Relaxed crystal structures

SmSe2S (Cmcm), relaxed in r2SCAN+rVV10:
{"group": "Cmcm", "cell": {"a": 3.885, "b": 24.109, "c": 3.885}, "sites": [["Sm", "4c", 0, 0.1749, 0.25], ["Se", "4c", 0, 0.5734, 0.25], ["Se", "4c", 0, 0.9266, 0.25], ["S", "4c", 0, 0.2949, 0.25]]}

KSm2AsS2 (P-3m1), relaxed in r2SCAN+rVV10:
{"group": "P-3m1", "cell": {"a": 4.15, "c": 10.689}, "sites": [["As", "1a", 0, 0, 0], ["K", "1b", 0, 0, 0.5], ["Sm", "2d", "1/3", "2/3", 0.1641], ["S", "2d", "2/3", "1/3", 0.3024]]}

Sr4SmAsS4 (I4/m), relaxed in r2SCAN+rVV10:
{"group": "I4/m", "cell": {"a": 9.516, "c": 5.98}, "sites": [["Sm", "2a", 0, 0, 0], ["As", "2b", 0, 0, 0.5], ["Sr", "8h", 0.4004, 0.1987, 0], ["S", "8h", 0.2898, 0.9052, 0]]}

Ba4SmSbS4 (I4/m), relaxed in r2SCAN+rVV10:
{"group": "I4/m", "cell": {"a": 10.136, "c": 6.332}, "sites": [["Sm", "2a", 0, 0, 0], ["Sb", "2b", 0, 0, 0.5], ["Ba", "8h", 0.3942, 0.1909, 0], ["S", "8h", 0.2767, 0.906, 0]]}

Ca4SmAsS4 (I4/m), relaxed in r2SCAN+rVV10:
{"group": "I4/m", "cell": {"a": 9.077, "c": 5.746}, "sites": [["Sm", "2a", 0, 0, 0], ["As", "2b", 0, 0, 0.5], ["Ca", "8h", 0.3997, 0.1982, 0], ["S", "8h", 0.2992, 0.9021, 0]]}

Ca4SmAsS4 (I4/m), relaxed in r2SCAN:
{"group": "I4/m", "cell": {"a": 9.113, "c": 5.768}, "sites": [["Sm", "2a", 0, 0, 0], ["As", "2b", 0, 0, 0.5], ["Ca", "8h", 0.3998, 0.1984, 0], ["S", "8h", 0.2988, 0.9024, 0]]}

CsSm2AsS2 (P-3m1), relaxed in r2SCAN+rVV10:
{"group": "P-3m1", "cell": {"a": 4.17, "c": 11.472}, "sites": [["As", "1a", 0, 0, 0], ["Cs", "1b", 0, 0, 0.5], ["Sm", "2d", "1/3", "2/3", 0.1523], ["S", "2d", "2/3", "1/3", 0.2804]]}

Na5Sr5Sm6SbS15 (I-4m2), relaxed in r2SCAN+rVV10:
{"group": "I-4m2", "cell": {"a": 11.711, "c": 11.637}, "sites": [["Sb", "2a", 0, 0, 0], ["Sm", "4e", 0, 0, 0.2555], ["Sm", "8i", 0.2573, 0, -0.005], ["Na", "8h", 0.2494, 0.7494, 0.25], ["Na", "2c", 0, 0.5, 0.25], ["Sr", "2d", 0, 0.5, 0.75], ["Sr", "8i", 0.2517, 0, 0.5025], ["S", "8g", 0.2428, 0.2428, 0], ["S", "8i", 0.2434, 0, 0.2426], ["S", "8i", 0.2403, 0, 0.7566], ["S", "2b", 0, 0, 0.5], ["S", "4f", 0, 0.5, 0.0029]]}

NaSmS2 (I41/amd), relaxed in r2SCAN+rVV10:
{"group": "I4_1/amd", "origin": 1, "cell": {"a": 5.624, "c": 11.642}, "sites": [["Sm", "4a", 0, 0, 0], ["Na", "4b", 0, 0, 0.5], ["S", "8e", 0, 0, 0.2391]]}

NaCa2SmS4 (Cmmm), relaxed in r2SCAN:
{"group": "Cmmm", "cell": {"a": 11.433, "b": 8.074, "c": 4.045}, "sites": [["Sm", "2a", 0, 0, 0], ["Na", "2b", 0.5, 0, 0], ["Ca", "4f", 0.25, 0.25, 0.5], ["S", "4g", 0.2451, 0, 0], ["S", "4j", 0, 0.2402, 0.5]]}

KSr2SmS4 (Cmmm), relaxed in r2SCAN:
{"group": "Cmmm", "cell": {"a": 12.028, "b": 8.62, "c": 4.197}, "sites": [["Sm", "2a", 0, 0, 0], ["K", "2b", 0.5, 0, 0], ["Sr", "4f", 0.25, 0.25, 0.5], ["S", "4g", 0.2355, 0, 0], ["S", "4j", 0, 0.2218, 0.5]]}

K3Sr5Sm4AsS11 (Pmma), relaxed in r2SCAN+rVV10:
{"group": "Pmma", "cell": {"a": 11.923, "b": 12.544, "c": 8.57}, "sites": [["Sm", "2a", 0, 0, 0], ["As", "2e", 0.25, 0, 0.0096], ["Sr", "2c", 0, 0, 0.5], ["Sr", "4g", 0, 0.3343, 0], ["Sr", "4h", 0, 0.3317, 0.5], ["Sm", "4k", 0.25, 0.1644, 0.2431], ["Sm", "2f", 0.25, 0.5, 0.2492], ["K", "4k", 0.25, 0.1715, 0.7419], ["K", "2f", 0.25, 0.5, 0.7476], ["S", "2e", 0.25, 0, 0.4698], ["S", "4k", 0.25, 0.336, 0.0257], ["S", "4k", 0.25, 0.3329, 0.47], ["S", "8l", 0.0119, 0.1615, 0.2417], ["S", "4j", 0.0129, 0.5, 0.2526]]}

K3Sr16Sm5As2S22 (Immm), relaxed in r2SCAN+rVV10:
{"group": "Immm", "cell": {"a": 8.493, "b": 25.466, "c": 11.971}, "sites": [["Sm", "2a", 0, 0, 0], ["Sm", "2c", 0.5, 0.5, 0], ["Sm", "2b", 0, 0.5, 0.5], ["Sm", "4h", 0, 0.1667, 0.5], ["As", "4i", 0, 0, 0.2497], ["K", "2d", 0.5, 0, 0.5], ["K", "4g", 0, 0.1669, 0], ["Sr", "4g", 0, 0.3344, 0], ["Sr", "4h", 0, 0.3335, 0.5], ["Sr", "16o", 0.2508, 0.0836, 0.2499], ["Sr", "8k", 0.25, 0.25, 0.25], ["S", "4j", 0.5, 0, 0.2346], ["S", "8l", 0, 0.1679, 0.2646], ["S", "8l", 0, 0.333, 0.2502], ["S", "8n", 0.2569, 0.0768, 0], ["S", "8n", 0.2633, 0.2552, 0], ["S", "8n", 0.2703, 0.4148, 0]]}

K3Sr16Sm5As2S22 (C2/m), relaxed in r2SCAN+rVV10:
{"group": "C2/m", "cell": {"a": 26.829, "b": 11.959, "c": 8.49, "beta": 108.38}, "sites": [["Sr", "2a", 0, 0, 0], ["Sr", "2b", 0, 0.5, 0], ["Sm", "2c", 0, 0, 0.5], ["K", "2d", 0, 0.5, 0.5], ["Sm", "4e", 0.25, 0.25, 0], ["Sr", "4f", 0.25, 0.25, 0.5], ["K", "4i", 0.1647, 0, 0.1709], ["Sm", "4i", 0.3316, 0, 0.8376], ["Sr", "4i", 0.3339, 0, 0.3374], ["Sr", "4i", 0.1661, 0, 0.6657], ["Sr", "8j", 0.0832, 0.2501, 0.833], ["Sr", "8j", 0.0839, 0.2508, 0.3333], ["As", "4i", 0.2521, 0, 0.9971], ["S", "4g", 0, 0.2497, 0], ["S", "4h", 0, 0.2368, 0.5], ["S", "8j", 0.1693, 0.2618, 0.1614], ["S", "8j", 0.331, 0.2501, 0.3242], ["S", "4i", 0.2548, 0, 0.52], ["S", "4i", 0.0776, 0, 0.8136], ["S", "4i", 0.0784, 0, 0.3427], ["S", "4i", 0.413, 0, 0.1497], ["S", "4i", 0.412, 0, 0.6778]]}

K3Sr16Sm5As2S22 (Cm), relaxed in r2SCAN+rVV10:
{"group": "Cm", "cell": {"a": 28.117, "b": 8.474, "c": 11.997, "beta": 114.93}, "sites": [["Sr", "2a", 0, 0, 0], ["Sr", "2a", -0.0006, 0, 0.4957], ["As", "2a", 0.0045, 0, 0.7527], ["S", "2a", 0.0007, 0, 0.2488], ["K", "2a", 0.1667, 0, 0.1725], ["Sm", "2a", 0.1666, 0, 0.6693], ["As", "2a", 0.1618, 0, 0.9047], ["S", "2a", 0.1656, 0, 0.4304], ["Sr", "2a", 0.3326, 0, 0.3306], ["Sr", "2a", 0.3329, 0, 0.8318], ["S", "2a", 0.3332, 0, 0.0815], ["S", "2a", 0.3333, 0, 0.5818], ["K", "2a", 0.4991, 0, 0.4967], ["Sm", "2a", 0.4999, 0, -0.0027], ["S", "2a", 0.5006, 0, 0.2335], ["S", "2a", 0.5051, 0, 0.7649], ["Sr", "2a", 0.6668, 0, 0.6658], ["Sr", "2a", 0.6669, 0, 0.1654], ["S", "2a", 0.666, 0, 0.4147], ["S", "2a", 0.6613, 0, 0.91], ["K", "2a", 0.8338, 0, 0.8317], ["Sm", "2a", 0.8333, 0, 0.3323], ["S", "2a", 0.8331, 0, 0.5677], ["S", "2a", 0.8331, 0, 0.0953], ["Sm", "4b", 0.083, 0.2434, 0.8312], ["Sr", "4b", 0.0834, 0.2504, 0.3327], ["S", "4b", 0.0791, 0.266, 0.0711], ["S", "4b", 0.0874, 0.2405, 0.5925], ["Sr", "4b", 0.2497, 0.2506, -0.0007], ["Sr", "4b", 0.25, 0.2501, 0.4995], ["S", "4b", 0.2545, 0.2654, 0.2544], ["S", "4b", 0.2452, 0.2371, 0.7441], ["Sr", "4b", 0.4162, 0.2495, 0.1641], ["Sr", "4b", 0.4168, 0.2498, 0.6642], ["S", "4b", 0.4114, 0.2627, 0.4082], ["S", "4b", 0.4215, 0.2338, 0.9198]]}

K3Sr16Sm5Sb2S22 (Cm), relaxed in r2SCAN+rVV10:
{"group": "Cm", "cell": {"a": 28.288, "b": 8.534, "c": 12.067, "beta": 114.91}, "sites": [["Sr", "2a", 0, 0, 0.005], ["Sr", "2a", -0.0006, 0, 0.4885], ["Sb", "2a", 0.0022, 0, 0.7491], ["S", "2a", 0.0012, 0, 0.2483], ["K", "2a", 0.1667, 0, 0.1797], ["Sm", "2a", 0.1669, 0, 0.6637], ["Sb", "2a", 0.1641, 0, 0.9134], ["S", "2a", 0.1651, 0, 0.4291], ["Sr", "2a", 0.3318, 0, 0.327], ["Sr", "2a", 0.3325, 0, 0.8311], ["S", "2a", 0.3344, 0, 0.0812], ["S", "2a", 0.3308, 0, 0.5778], ["K", "2a", 0.4989, 0, 0.496], ["Sm", "2a", 0.4995, 0, -0.0028], ["S", "2a", 0.5009, 0, 0.2334], ["S", "2a", 0.5038, 0, 0.7638], ["Sr", "2a", 0.6673, 0, 0.6639], ["Sr", "2a", 0.6673, 0, 0.1641], ["S", "2a", 0.6658, 0, 0.4127], ["S", "2a", 0.6626, 0, 0.9091], ["K", "2a", 0.8346, 0, 0.8301], ["Sm", "2a", 0.8339, 0, 0.3328], ["S", "2a", 0.8319, 0, 0.565], ["S", "2a", 0.8357, 0, 0.0972], ["Sm", "4b", 0.083, 0.2576, 0.8302], ["Sr", "4b", 0.0835, 0.2524, 0.3317], ["S", "4b", 0.0787, 0.269, 0.0708], ["S", "4b", 0.088, 0.2415, 0.591], ["Sr", "4b", 0.2534, 0.2566, 0.0008], ["Sr", "4b", 0.2494, 0.2516, 0.497], ["S", "4b", 0.2552, 0.2678, 0.2537], ["S", "4b", 0.2454, 0.2374, 0.7417], ["Sr", "4b", 0.4169, 0.2476, 0.1643], ["Sr", "4b", 0.4132, 0.2441, 0.66], ["S", "4b", 0.4109, 0.2616, 0.4063], ["S", "4b", 0.4212, 0.2321, 0.9197]]}

K3Sr16Sm5SbAsS22 (Cm), relaxed in r2SCAN+rVV10:
{"group": "Cm", "cell": {"a": 28.204, "b": 8.502, "c": 12.036, "beta": 114.9}, "sites": [["Sr", "2a", 0, 0, 0.006], ["Sr", "2a", -0.0007, 0, 0.4892], ["Sb", "2a", 0.0026, 0, 0.7505], ["S", "2a", 0.0007, 0, 0.2487], ["K", "2a", 0.1666, 0, 0.1716], ["Sm", "2a", 0.1667, 0, 0.669], ["As", "2a", 0.1624, 0, 0.9046], ["S", "2a", 0.1651, 0, 0.4296], ["Sr", "2a", 0.332, 0, 0.3286], ["Sr", "2a", 0.3327, 0, 0.8318], ["S", "2a", 0.3333, 0, 0.0811], ["S", "2a", 0.3311, 0, 0.579], ["K", "2a", 0.4993, 0, 0.4978], ["Sm", "2a", 0.5001, 0, -0.0031], ["S", "2a", 0.5007, 0, 0.2334], ["S", "2a", 0.5058, 0, 0.766], ["Sr", "2a", 0.6675, 0, 0.665], ["Sr", "2a", 0.6673, 0, 0.1664], ["S", "2a", 0.6658, 0, 0.4141], ["S", "2a", 0.6632, 0, 0.9114], ["K", "2a", 0.8343, 0, 0.8309], ["Sm", "2a", 0.8333, 0, 0.3318], ["S", "2a", 0.8319, 0, 0.5653], ["S", "2a", 0.8335, 0, 0.0951], ["Sm", "4b", 0.0858, 0.2501, 0.8339], ["Sr", "4b", 0.0836, 0.2515, 0.3327], ["S", "4b", 0.0796, 0.2671, 0.072], ["S", "4b", 0.0882, 0.2413, 0.5926], ["Sr", "4b", 0.2505, 0.25, -0.0007], ["Sr", "4b", 0.2491, 0.2505, 0.4978], ["S", "4b", 0.2545, 0.2658, 0.2535], ["S", "4b", 0.2454, 0.2369, 0.7435], ["Sr", "4b", 0.4161, 0.2482, 0.1636], ["Sr", "4b", 0.4139, 0.2434, 0.661], ["S", "4b", 0.4108, 0.2619, 0.4065], ["S", "4b", 0.4214, 0.2321, 0.9201]]}

K3Sr16Sm5SbAsS22 (P1), relaxed in r2SCAN+rVV10:
{"group": "P1", "cell": {"a": 8.527, "b": 14.699, "c": 12.039, "alpha": 65.97, "beta": 90.23, "gamma": 73.29}, "sites": [["Sm", "1a", 0.9975, 0.9975, 0.001], ["K", "1a", -0.0058, -0.0011, 0.5017], ["S", "1a", 0.0012, 0.0021, 0.2384], ["S", "1a", -0.0051, -0.0018, 0.7645], ["Sb", "1a", 0.1595, 0.1696, 0.9194], ["Sm", "1a", 0.1563, 0.1687, 0.1705], ["S", "1a", 0.1719, 0.1737, 0.4066], ["Sr", "1a", 0.1628, 0.1656, 0.6593], ["K", "1a", 0.339, 0.3436, 0.8289], ["S", "1a", 0.3238, 0.3276, 0.103], ["Sm", "1a", 0.3298, 0.333, 0.3342], ["S", "1a", 0.3295, 0.334, 0.5669], ["S", "1a", 0.5133, 0.5076, 0.7455], ["Sr", "1a", 0.4962, 0.499, 0.0023], ["S", "1a", 0.4852, 0.4899, 0.2557], ["Sr", "1a", 0.4956, 0.5005, 0.4986], ["Sm", "1a", 0.6628, 0.6677, 0.6669], ["S", "1a", 0.6617, 0.6674, 0.9018], ["K", "1a", 0.6637, 0.6644, 0.1677], ["S", "1a", 0.6629, 0.6671, 0.4311], ["S", "1a", 0.8218, 0.8226, 0.5887], ["Sr", "1a", 0.8303, 0.8321, 0.8342], ["S", "1a", 0.8416, 0.8395, 0.0826], ["Sr", "1a", 0.8298, 0.8334, 0.3347], ["S", "1a", 0.6873, 0.1624, 0.9181], ["Sr", "1a", 0.659, 0.1645, 0.1679], ["S", "1a", 0.642, 0.1747, 0.4149], ["Sr", "1a", 0.6609, 0.166, 0.6686], ["Sm", "1a", 0.8244, 0.3353, 0.8368], ["As", "1a", 0.8361, 0.3279, 0.0804], ["Sr", "1a", 0.8267, 0.333, 0.3347], ["S", "1a", 0.8258, 0.334, 0.5901], ["S", "1a", 0.971, 0.5066, 0.7461], ["Sr", "1a", -0.0037, 0.5002, 0.001], ["S", "1a", 0.0156, 0.4894, 0.2577], ["Sr", "1a", -0.0038, 0.4984, 0.5018], ["Sr", "1a", 0.1625, 0.6658, 0.6676], ["S", "1a", 0.1639, 0.6654, 0.9166], ["Sr", "1a", 0.1635, 0.6651, 0.1683], ["S", "1a", 0.1617, 0.6662, 0.4188], ["S", "1a", 0.3476, 0.8224, 0.5891], ["Sr", "1a", 0.3294, 0.8331, 0.8346], ["S", "1a", 0.3124, 0.8398, 0.0808], ["Sr", "1a", 0.3293, 0.8326, 0.3337], ["Sr", "1a", 0.5072, 0.9947, 0.0024], ["S", "1a", 0.488, 0.0018, 0.2514], ["Sr", "1a", 0.4975, -0.0018, 0.5018], ["S", "1a", 0.4985, -0.0023, 0.7497]]}
